Relaxed structures: R-3m RbSmO2(10-14) on Pnma CsPbBr3(010)

5 cells of RbSmO2(10-14) on 2 of CsPbBr3(010), with [3-2-1-1] along [100]; the film is strained by +1.7% and −4.4% in the plane and +1.3% along its normal. The learned potential PET-MAD placed the film on the substrate, for up to three pairs of terminations. DFT then relaxed up to 6 Å on each side of the interface, with the rest of the substrate held and the rest of the film rigid, and the same atoms of each slab alone.

The interface (48 Br, 16 Cs, 70 O, 16 Pb, 35 Rb and 35 Sm atoms), relaxed in r2SCAN+rVV10:
220
Lattice="0 8.429 0 -15.877 0 0 0 0 53.76" pbc="T T F"
Br -15.543 0.029 6.844
Br -7.605 0.029 6.844
Br -12.255 4.257 6.849
Br -4.316 4.257 6.849
Cs -7.968 3.66 7.131
Cs -0.029 3.66 7.131
Cs -11.866 7.874 7.131
Cs -3.928 7.874 7.131
Br -10.392 1.664 9.451
Br -2.453 1.664 9.451
Br -9.453 5.88 9.453
Br -1.514 5.88 9.453
Pb -11.917 4.213 9.772
Pb -3.979 4.213 9.772
Pb -15.866 8.424 9.768
Pb -7.927 8.424 9.768
Br -14.374 2.573 10.241
Br -6.435 2.573 10.241
Br -13.409 6.785 10.241
Br -5.47 6.785 10.241
Cs -12.086 0.582 12.803
Cs -4.148 0.582 12.803
Br -11.395 4.184 12.803
Br -3.457 4.184 12.803
Cs -15.698 4.796 12.803
Cs -7.76 4.796 12.803
Br -8.451 8.398 12.803
Br -0.513 8.398 12.803
Br -14.37 2.561 15.334
Br -6.432 2.561 15.334
Br -13.414 6.776 15.334
Br -5.476 6.776 15.334
Pb -7.939 0 15.742
Pb 0 0 15.742
Pb -11.908 4.215 15.742
Pb -3.969 4.215 15.742
Br -10.401 1.653 16.15
Br -2.463 1.653 16.15
Br -9.445 5.868 16.15
Br -1.507 5.868 16.15
Br -15.364 0.031 18.681
Br -7.426 0.031 18.681
Cs -8.117 3.633 18.681
Cs -0.179 3.633 18.681
Br -12.42 4.245 18.681
Br -4.482 4.245 18.681
Cs -11.729 7.847 18.681
Cs -3.791 7.847 18.681
Br -10.401 1.653 21.212
Br -2.463 1.653 21.212
Br -9.445 5.868 21.212
Br -1.507 5.868 21.212
Pb -7.939 0 21.621
Pb 0 0 21.621
Pb -11.908 4.215 21.621
Pb -3.969 4.215 21.621
Br -14.37 2.561 22.029
Br -6.432 2.561 22.029
Br -13.414 6.776 22.029
Br -5.476 6.776 22.029
Cs -7.675 4.848 24.312
Br -0.24 0.038 24.539
Cs -12.377 0.55 24.508
Br -3.782 4.278 24.53
Br -8.648 8.312 24.572
Cs -3.8 0.652 24.66
Cs -0.177 4.726 24.739
Br -11.285 4.038 24.751
Br -6.714 2.707 26.855
Br -13.293 6.48 27.091
Pb -8.12 0.247 27.288
Pb -11.615 4.17 27.512
Br -2.012 5.984 27.629
Br -10.844 1.212 27.668
Br -14.256 2.925 27.662
Br -8.735 5.75 27.818
Pb -15.59 0.171 27.928
Br -5.175 8.077 27.859
Br -2.09 1.797 28.036
Pb -5.005 5.225 27.962
O -15.17 0.243 30.076
O -5.426 5.279 30.092
Rb -15.719 5.561 30.165
Rb -6.199 2.202 30.268
Rb -12.406 7.388 30.272
Rb -2.841 4.001 30.563
Rb -9.38 0.606 30.754
Sm -1.512 0.669 30.948
O -11.88 1.852 30.928
Sm -14.064 2.407 30.903
O -8.626 3.519 30.896
Sm -7.842 5.647 30.906
O -2.32 6.989 30.938
Sm -4.531 7.446 30.936
Sm -10.869 3.896 31.094
O -13.185 4.523 31.123
O -3.744 1.167 31.209
O -0.474 2.834 31.228
O -10.035 6.158 31.191
O -6.872 7.826 31.178
O -1.416 0.727 33.209
O -14.137 2.393 33.164
O -7.77 5.747 33.172
O -4.627 7.413 33.188
O -10.961 4.069 33.289
Rb -14.808 7.866 33.312
Rb -5.277 4.493 33.373
Sm -3.724 1.231 33.538
Sm -0.538 2.931 33.5
Sm -13.266 4.626 33.502
Sm -10.072 6.302 33.522
Rb -2.097 6.258 33.53
Sm -6.893 7.964 33.484
Rb -11.681 1.174 33.573
Rb -8.428 2.87 33.563
O -9.163 0.013 33.798
O -5.97 1.697 33.818
O -2.822 3.388 33.802
O -15.491 5.097 33.821
O -12.337 6.764 33.807
O -3.754 1.233 35.89
O -0.578 2.919 35.89
O -13.28 4.605 35.89
O -10.104 6.291 35.89
O -6.929 7.976 35.89
Sm -9.151 0.084 36.16
Rb -1.214 0.083 36.16
Rb -13.916 1.768 36.16
Sm -5.976 1.77 36.16
Rb -10.741 3.454 36.16
Sm -2.8 3.456 36.16
Sm -15.502 5.141 36.16
Rb -7.565 5.14 36.16
Sm -12.326 6.827 36.16
Rb -4.39 6.826 36.16
O -11.373 0.624 36.43
O -8.198 2.309 36.43
O -5.023 3.995 36.43
O -1.847 5.681 36.43
O -14.549 7.367 36.43
O -9.2 0.155 38.536
O -6.024 1.841 38.536
O -2.849 3.527 38.536
O -15.551 5.213 38.536
O -12.375 6.899 38.536
Sm -11.422 0.692 38.807
Rb -3.485 0.69 38.807
Sm -8.246 2.378 38.807
Rb -0.31 2.376 38.807
Rb -13.011 4.062 38.807
Sm -5.071 4.063 38.807
Rb -9.836 5.748 38.807
Sm -1.896 5.749 38.807
Sm -14.597 7.435 38.807
Rb -6.661 7.434 38.807
O -13.644 1.231 39.076
O -10.469 2.917 39.076
O -7.293 4.603 39.076
O -4.118 6.289 39.076
O -0.943 7.974 39.076
O -11.471 0.763 41.183
O -8.295 2.449 41.183
O -5.12 4.135 41.183
O -1.944 5.821 41.183
O -14.646 7.506 41.183
Sm -13.693 1.3 41.453
Rb -5.756 1.298 41.453
Sm -10.517 2.985 41.453
Rb -2.581 2.984 41.453
Rb -15.282 4.67 41.453
Sm -7.342 4.671 41.453
Rb -12.107 6.356 41.453
Sm -4.167 6.357 41.453
Rb -8.932 8.041 41.453
Sm -0.991 8.043 41.453
O -3.213 0.153 41.723
O -0.038 1.839 41.723
O -12.74 3.525 41.723
O -9.564 5.211 41.723
O -6.389 6.896 41.723
O -13.691 1.357 43.715
O -10.515 3.043 43.715
O -7.34 4.729 43.715
O -4.165 6.414 43.715
O -0.989 8.1 43.715
Sm -3.22 0.092 44.037
Rb -11.198 0.183 44.048
Sm -0.044 1.778 44.037
Rb -8.022 1.868 44.048
Sm -12.746 3.463 44.037
Rb -4.847 3.554 44.048
Sm -9.57 5.149 44.037
Rb -1.671 5.24 44.048
Sm -6.395 6.835 44.037
Rb -14.373 6.926 44.048
O -5.493 0.584 44.285
O -2.318 2.269 44.285
O -15.02 3.955 44.285
O -11.844 5.641 44.285
O -8.669 7.327 44.285
O -3.259 0.179 46.304
O -0.083 1.865 46.304
O -12.785 3.55 46.304
O -9.609 5.236 46.304
O -6.434 6.922 46.304
Sm -5.554 0.719 46.437
Sm -2.378 2.405 46.437
Sm -15.08 4.091 46.437
Sm -11.905 5.777 46.437
Sm -8.729 7.463 46.437
O -7.765 1.065 46.707
O -4.589 2.75 46.707
O -1.414 4.436 46.707
O -14.116 6.122 46.707
O -10.94 7.808 46.707
Rb -13.434 0.718 47.013
Rb -10.258 2.404 47.013
Rb -7.083 4.09 47.013
Rb -3.907 5.775 47.013
Rb -0.732 7.461 47.013

The strained slab of R-3m RbSmO2(10-14) alone (70 O, 35 Rb and 35 Sm atoms), relaxed in r2SCAN+rVV10:
140
Lattice="0 8.429 0 -15.877 0 0 0 0 30.24" pbc="T T F"
Rb -9.325 0.5 6.848
Rb -6.149 2.186 6.849
Rb -2.974 3.872 6.846
Rb -12.5 7.243 6.847
Rb -15.675 5.558 6.851
O -14.98 0.078 7.1
O -11.804 1.764 7.1
O -8.629 3.45 7.1
O -5.453 5.136 7.1
O -2.278 6.821 7.1
Sm -1.343 0.482 7.333
Sm -14.045 2.168 7.333
Sm -10.87 3.853 7.333
Sm -7.694 5.539 7.333
Sm -4.519 7.225 7.333
O -3.65 1.05 7.467
O -0.474 2.736 7.467
O -13.176 4.422 7.467
O -10 6.108 7.467
O -6.825 7.793 7.467
O -1.405 0.625 9.556
O -14.107 2.311 9.556
O -10.931 3.997 9.556
O -7.756 5.683 9.556
O -4.58 7.369 9.556
Rb -11.605 1.099 9.841
Sm -3.699 1.173 9.811
Rb -8.429 2.785 9.841
Sm -0.524 2.858 9.811
Sm -13.225 4.544 9.811
Rb -5.254 4.471 9.841
Sm -10.05 6.23 9.811
Rb -2.079 6.156 9.841
Rb -14.78 7.843 9.841
Sm -6.875 7.916 9.811
O -5.953 1.631 10.109
O -2.777 3.316 10.109
O -15.479 5.002 10.108
O -12.304 6.688 10.109
O -9.128 8.374 10.109
O -3.721 1.151 12.205
O -0.546 2.837 12.205
O -13.248 4.522 12.205
O -10.072 6.208 12.205
O -6.897 7.894 12.205
Sm -9.119 0.002 12.475
Rb -1.182 0 12.476
Rb -13.884 1.686 12.476
Sm -5.943 1.687 12.475
Rb -10.708 3.372 12.476
Sm -2.768 3.373 12.475
Sm -15.47 5.059 12.475
Rb -7.533 5.058 12.476
Sm -12.294 6.745 12.475
Rb -4.357 6.743 12.476
O -11.341 0.541 12.745
O -8.166 2.227 12.745
O -4.99 3.913 12.745
O -1.815 5.598 12.745
O -14.517 7.284 12.745
O -9.168 0.073 14.851
O -5.992 1.759 14.851
O -2.817 3.444 14.851
O -15.518 5.13 14.851
O -12.343 6.816 14.851
Sm -11.39 0.609 15.122
Rb -3.453 0.608 15.122
Sm -8.214 2.295 15.122
Rb -0.278 2.294 15.122
Rb -12.979 3.979 15.122
Sm -5.039 3.981 15.122
Rb -9.804 5.665 15.122
Sm -1.863 5.667 15.122
Sm -14.565 7.353 15.122
Rb -6.628 7.351 15.122
O -13.612 1.149 15.392
O -10.437 2.835 15.392
O -7.261 4.52 15.392
O -4.086 6.206 15.392
O -0.91 7.892 15.392
O -11.438 0.681 17.498
O -8.263 2.366 17.498
O -5.088 4.052 17.498
O -1.912 5.738 17.498
O -14.614 7.424 17.498
Sm -13.66 1.217 17.768
Rb -5.724 1.216 17.769
Sm -10.485 2.903 17.768
Rb -2.548 2.901 17.769
Rb -15.25 4.587 17.769
Sm -7.31 4.589 17.768
Rb -12.075 6.273 17.769
Sm -4.134 6.274 17.768
Rb -8.899 7.959 17.769
Sm -0.959 7.96 17.768
O -3.181 0.071 18.038
O -0.006 1.757 18.038
O -12.707 3.442 18.038
O -9.532 5.128 18.038
O -6.357 6.814 18.038
O -13.659 1.274 20.03
O -10.483 2.96 20.03
O -7.308 4.646 20.03
O -4.132 6.332 20.03
O -0.957 8.018 20.03
Sm -3.188 0.009 20.352
Rb -11.165 0.1 20.363
Sm -0.012 1.695 20.352
Rb -7.99 1.786 20.363
Sm -12.714 3.381 20.352
Rb -4.815 3.472 20.363
Sm -9.538 5.067 20.352
Rb -1.639 5.157 20.363
Rb -14.341 6.843 20.363
Sm -6.363 6.753 20.352
O -5.461 0.501 20.6
O -2.286 2.187 20.6
O -14.987 3.873 20.6
O -11.812 5.559 20.6
O -8.636 7.244 20.6
O -3.226 0.096 22.619
O -0.051 1.782 22.619
O -12.752 3.468 22.619
O -9.577 5.154 22.619
O -6.402 6.84 22.619
Sm -5.522 0.637 22.752
Sm -2.346 2.323 22.752
Sm -15.048 4.008 22.752
Sm -11.872 5.694 22.752
Sm -8.697 7.38 22.752
O -7.732 0.982 23.023
O -4.557 2.668 23.023
O -1.382 4.354 23.023
O -14.083 6.039 23.023
O -10.908 7.725 23.023
Rb -13.401 0.635 23.329
Rb -10.226 2.321 23.329
Rb -7.051 4.007 23.329
Rb -3.875 5.693 23.329
Rb -0.7 7.379 23.329

The interface (48 Br, 16 Cs, 70 O, 16 Pb, 35 Rb and 35 Sm atoms), relaxed in r2SCAN+rVV10:
220
Lattice="0 8.429 0 -15.877 0 0 0 0 53.76" pbc="T T F"
Br -14.372 2.503 6.899
Br -6.433 2.503 6.899
Br -13.4 6.724 6.899
Br -5.462 6.724 6.899
Pb -11.95 4.142 7.121
Pb -4.011 4.142 7.121
Pb -15.833 8.354 7.121
Pb -7.895 8.354 7.121
Br -10.271 1.722 7.68
Br -2.333 1.722 7.68
Br -9.568 5.936 7.686
Br -1.63 5.936 7.686
Br -15.362 0.004 9.947
Br -7.423 0.004 9.947
Cs -8.109 3.653 9.998
Cs -0.171 3.653 9.998
Br -12.42 4.221 9.951
Br -4.482 4.221 9.951
Cs -11.724 7.87 9.996
Cs -3.786 7.87 9.996
Br -10.401 1.653 12.544
Br -2.463 1.653 12.544
Br -9.445 5.868 12.544
Br -1.507 5.868 12.544
Pb -7.939 0 12.952
Pb 0 0 12.952
Pb -11.908 4.215 12.952
Pb -3.969 4.215 12.952
Br -14.37 2.561 13.36
Br -6.432 2.561 13.36
Br -13.414 6.776 13.36
Br -5.476 6.776 13.36
Cs -12.086 0.582 15.891
Cs -4.148 0.582 15.891
Br -11.395 4.184 15.891
Br -3.457 4.184 15.891
Cs -15.698 4.796 15.891
Cs -7.76 4.796 15.891
Br -8.451 8.398 15.891
Br -0.513 8.398 15.891
Br -14.37 2.561 18.422
Br -6.432 2.561 18.422
Br -13.414 6.776 18.422
Br -5.476 6.776 18.422
Pb -7.939 0 18.83
Pb 0 0 18.83
Pb -11.908 4.215 18.83
Pb -3.969 4.215 18.83
Br -10.401 1.653 19.239
Br -2.463 1.653 19.239
Br -9.445 5.868 19.239
Br -1.507 5.868 19.239
Br -15.364 0.031 21.77
Br -7.426 0.031 21.77
Cs -8.117 3.633 21.77
Cs -0.179 3.633 21.77
Br -12.42 4.245 21.77
Br -4.482 4.245 21.77
Cs -11.729 7.847 21.77
Cs -3.791 7.847 21.77
Br -2.393 1.667 24.258
Br -9.527 5.807 24.303
Br -10.238 1.722 24.423
Br -1.694 5.989 24.373
Pb -15.861 0.038 24.673
Pb -11.978 4.186 24.707
Br -14.461 2.62 24.9
Pb -3.978 4.119 24.889
Br -13.403 6.762 24.893
Pb -7.928 8.224 24.875
Br -6.033 2.027 25.534
Br -5.917 6.227 25.64
Cs -12.158 0.576 27.305
Cs -8.593 3.565 27.427
Cs -15.598 5.022 27.422
Cs -3.537 8.265 27.426
Br -15.752 0.159 27.608
Br -12.046 4.125 27.678
Br -3.181 4.378 27.729
Br -8.758 8.169 27.738
Rb -10.49 6.019 30.299
Rb -4.157 2.611 30.44
O -3.473 7.977 30.394
O -9.74 2.982 30.497
Rb -0.973 0.912 30.605
O -0.285 6.283 30.581
Rb -13.725 7.656 30.567
O -6.606 1.308 30.723
Rb -7.272 4.28 30.744
Sm -8.843 0.87 30.839
Sm -2.521 5.874 30.84
Sm -11.999 2.664 30.925
O -12.962 4.753 30.863
Sm -5.699 7.632 30.933
O -11.189 0.379 31.037
Sm -15.174 4.263 31.027
O -14.284 2.056 31.097
O -1.611 3.671 31.134
O -4.825 5.396 31.142
O -7.964 7.052 31.119
O -8.916 0.792 33.104
O -2.54 5.853 33.1
O -12.044 2.473 33.158
O -15.251 4.163 33.227
O -5.701 7.549 33.161
Sm -11.185 0.239 33.392
Rb -3.212 0.324 33.367
Sm -14.343 1.925 33.448
Sm -1.675 3.614 33.441
Rb -9.569 3.698 33.4
Sm -4.825 5.312 33.44
Sm -8.021 7.006 33.434
Rb -0.055 7.046 33.424
Rb -6.407 1.982 33.452
Rb -12.729 5.369 33.507
O -0.732 1.456 33.72
O -3.923 3.148 33.734
O -7.093 4.845 33.72
O -10.261 6.531 33.732
O -13.453 8.212 33.719
O -11.215 0.252 35.821
O -14.391 1.938 35.821
O -1.689 3.624 35.821
O -4.864 5.31 35.821
O -8.04 6.995 35.821
Rb -8.676 1.403 36.092
Sm -0.736 1.402 36.091
Rb -11.851 3.089 36.092
Sm -3.911 3.087 36.091
Rb -15.027 4.775 36.092
Sm -7.086 4.773 36.091
Sm -10.262 6.459 36.091
Rb -2.325 6.46 36.092
Sm -13.437 8.145 36.091
Rb -5.501 8.146 36.092
O -2.958 0.862 36.361
O -6.133 2.548 36.361
O -9.309 4.234 36.361
O -12.484 5.919 36.361
O -15.66 7.605 36.361
O -0.784 1.33 38.467
O -3.96 3.016 38.467
O -7.135 4.702 38.467
O -10.311 6.388 38.467
O -13.486 8.073 38.467
Rb -10.947 0.795 38.738
Sm -3.006 0.794 38.738
Rb -14.122 2.481 38.738
Sm -6.182 2.48 38.738
Sm -9.357 4.165 38.738
Rb -1.421 4.167 38.738
Sm -12.533 5.851 38.738
Rb -4.596 5.853 38.738
Sm -15.708 7.537 38.738
Rb -7.771 7.538 38.738
O -5.229 0.254 39.008
O -8.404 1.94 39.008
O -11.58 3.626 39.008
O -14.755 5.312 39.008
O -2.053 6.997 39.008
O -3.055 0.722 41.114
O -6.231 2.408 41.114
O -9.406 4.094 41.114
O -12.582 5.78 41.114
O -15.757 7.466 41.114
Rb -13.218 0.187 41.385
Sm -5.277 0.186 41.384
Sm -8.453 1.872 41.384
Rb -0.516 1.873 41.385
Sm -11.628 3.558 41.384
Rb -3.692 3.559 41.385
Sm -14.804 5.243 41.384
Rb -6.867 5.245 41.385
Rb -10.042 6.931 41.385
Sm -2.102 6.929 41.384
O -10.675 1.332 41.654
O -13.851 3.018 41.654
O -1.149 4.704 41.654
O -4.324 6.39 41.654
O -7.5 8.075 41.654
O -5.275 0.129 43.646
O -8.451 1.814 43.646
O -11.626 3.5 43.646
O -14.802 5.186 43.646
O -2.1 6.872 43.646
Rb -2.782 1.303 43.979
Sm -10.681 1.394 43.968
Rb -5.958 2.989 43.979
Sm -13.857 3.079 43.968
Rb -9.133 4.675 43.979
Sm -1.155 4.765 43.968
Rb -12.308 6.36 43.979
Sm -4.33 6.451 43.968
Rb -15.484 8.046 43.979
Sm -7.506 8.137 43.968
O -12.955 0.902 44.216
O -0.253 2.588 44.216
O -3.429 4.274 44.216
O -6.604 5.959 44.216
O -9.779 7.645 44.216
O -10.72 1.307 46.235
O -13.895 2.993 46.235
O -1.194 4.678 46.235
O -4.369 6.364 46.235
O -7.545 8.05 46.235
Sm -13.016 0.766 46.368
Sm -0.314 2.452 46.368
Sm -3.489 4.138 46.368
Sm -6.665 5.824 46.368
Sm -9.84 7.509 46.368
O -15.226 0.421 46.639
O -2.525 2.107 46.639
O -5.7 3.793 46.639
O -8.876 5.478 46.639
O -12.051 7.164 46.639
Rb -5.018 0.768 46.945
Rb -8.194 2.453 46.945
Rb -11.369 4.139 46.945
Rb -14.544 5.825 46.945
Rb -1.843 7.511 46.945
